Relaxed structures from a DFT study of one W atom on free-standing monolayer 1H-MoS2 with one S vacancy in the upper face, at 2% biaxial tension

They can include metastable forms and reference structures, such as a clean host or a free molecule. Learned potentials proposed many of the starting structures, and made any amorphous part.

A slab (Mo27S53W, net moment 2 μB), relaxed in r2SCAN+rVV10:
81
Lattice="14.5613 8.407 0 -14.5613 8.407 0 0 0 17" pbc="T T F"
S -11.088 8.303 6.842
S 11.082 8.303 6.842
S -1.664 2.907 6.984
S 1.658 2.908 6.983
S -6.441 5.605 7.032
S 6.435 5.605 7.032
S -7.963 8.382 6.993
S 7.957 8.382 6.994
S -9.664 11.229 7.01
S -6.443 11.204 7.034
S 6.438 11.204 7.034
S 9.658 11.229 7.01
S -4.899 13.975 7.025
S 4.893 13.975 7.025
S -3.24 5.607 7.063
S -0.003 5.611 7.071
S 3.234 5.608 7.062
S -4.793 8.406 7.054
S -1.601 8.407 7.086
S 1.595 8.407 7.086
S 4.788 8.407 7.054
S -3.209 11.216 7.068
S -0.003 11.233 7.095
S 3.203 11.216 7.068
S -1.605 14.041 7.06
S 1.599 14.041 7.059
S -0.003 0.117 7.31
Mo -12.538 9.382 8.363
Mo 12.532 9.38 8.364
Mo -11.265 6.551 8.534
Mo 11.258 6.551 8.534
Mo -9.572 9.317 8.5
Mo 9.566 9.317 8.5
Mo -3.278 3.725 8.575
Mo 3.273 3.725 8.575
Mo -0.002 3.751 8.6
Mo -8.048 6.533 8.557
Mo -4.84 6.54 8.596
Mo -1.616 6.525 8.616
Mo 1.611 6.525 8.616
Mo 4.835 6.54 8.595
Mo 8.042 6.533 8.557
Mo -6.417 9.334 8.573
Mo -3.213 9.349 8.613
Mo 3.207 9.349 8.613
Mo 6.411 9.334 8.573
Mo -0.003 9.352 8.628
Mo -8.07 12.144 8.563
Mo -4.854 12.136 8.582
Mo 4.848 12.136 8.582
Mo 8.065 12.144 8.564
Mo -1.625 12.182 8.611
Mo 1.62 12.182 8.611
Mo -0.003 14.963 8.627
W -0.003 0.78 9.667
S -11.183 8.409 10.041
S 11.177 8.408 10.042
S -1.605 2.701 10.127
S 1.6 2.701 10.127
S -9.682 5.611 10.093
S -6.468 5.595 10.114
S -3.248 5.575 10.134
S 3.242 5.576 10.134
S 6.463 5.595 10.114
S 9.676 5.61 10.093
S -8.025 8.396 10.095
S -4.83 8.408 10.136
S 4.824 8.408 10.136
S 8.019 8.395 10.095
S -9.656 11.173 10.076
S -6.461 11.206 10.112
S -3.235 11.234 10.143
S -0.003 11.25 10.149
S 3.23 11.234 10.143
S 6.456 11.206 10.112
S 9.65 11.174 10.077
S -1.647 14.109 10.137
S 1.641 14.109 10.138
S -0.003 5.585 10.153
S -1.614 8.402 10.158
S 1.609 8.402 10.158

A slab (Mo27S53W, net moment 2 μB), relaxed in r2SCAN+rVV10:
81
Lattice="14.5613 8.407 0 -14.5613 8.407 0 0 0 17" pbc="T T F"
S 1.857 2.956 5.869
W 0.94 2.322 7.685
S 0.014 0.057 7.842
S -4.845 2.811 7.941
S -1.499 2.779 7.854
S 6.438 5.586 7.945
S 8.08 8.404 7.935
S 11.329 8.424 7.89
S -4.859 14.003 7.928
S -1.577 14.012 7.914
S 1.616 14.008 7.946
S 4.765 2.777 7.966
S 3.167 5.528 7.977
S -9.718 5.61 7.969
S -6.475 5.611 7.962
S -3.22 5.623 7.982
S -0.009 5.609 8.04
S -11.377 8.45 8.043
S -8.102 8.409 7.976
S -4.851 8.408 7.977
S -1.617 8.403 7.999
S 1.608 8.401 7.992
S 4.824 8.382 7.962
S -6.499 11.199 7.958
S -3.234 11.208 7.963
S -0.001 11.204 7.976
S 3.221 11.208 7.973
S 6.457 11.2 7.952
Mo 11.354 6.556 9.433
Mo 12.967 9.312 9.402
Mo 0.018 15.01 9.43
Mo 3.121 3.644 9.497
Mo -3.216 3.729 9.477
Mo 6.43 3.727 9.488
Mo -8.095 6.535 9.505
Mo -4.855 6.533 9.508
Mo 1.611 6.534 9.535
Mo 4.824 6.5 9.492
Mo 8.081 6.532 9.467
Mo -9.709 9.341 9.526
Mo -6.478 9.338 9.505
Mo 3.228 9.34 9.511
Mo 6.464 9.325 9.482
Mo 9.722 9.34 9.458
Mo -3.238 9.352 9.517
Mo -0.004 9.35 9.529
Mo -4.863 12.148 9.481
Mo 4.848 12.14 9.499
Mo 8.088 12.135 9.479
Mo -1.612 12.164 9.491
Mo 1.604 12.156 9.508
Mo 3.223 14.942 9.517
Mo -0.079 3.767 9.614
Mo -1.626 6.549 9.558
Mo -13.028 9.158 9.652
S -1.654 2.702 11.032
S -4.844 2.797 11.002
S 4.798 2.805 11.032
S 3.211 5.53 11.028
S -6.477 5.586 11.032
S 6.462 5.595 11.014
S 9.727 5.625 10.988
S -4.859 8.407 11.045
S 4.851 8.379 11.026
S 8.104 8.397 11.002
S 11.397 8.395 10.97
S -6.492 11.221 11.022
S -3.244 11.243 11.032
S -0.012 11.233 11.049
S 3.231 11.22 11.043
S 6.474 11.192 11.02
S 4.85 13.999 11.041
S -1.58 14.102 10.986
S 1.562 14.083 11.021
S 1.519 2.695 11.069
S -3.249 5.569 11.05
S 0.011 5.664 11.131
S -11.297 8.366 11.099
S -8.081 8.4 11.05
S -1.63 8.434 11.072
S 1.625 8.417 11.061
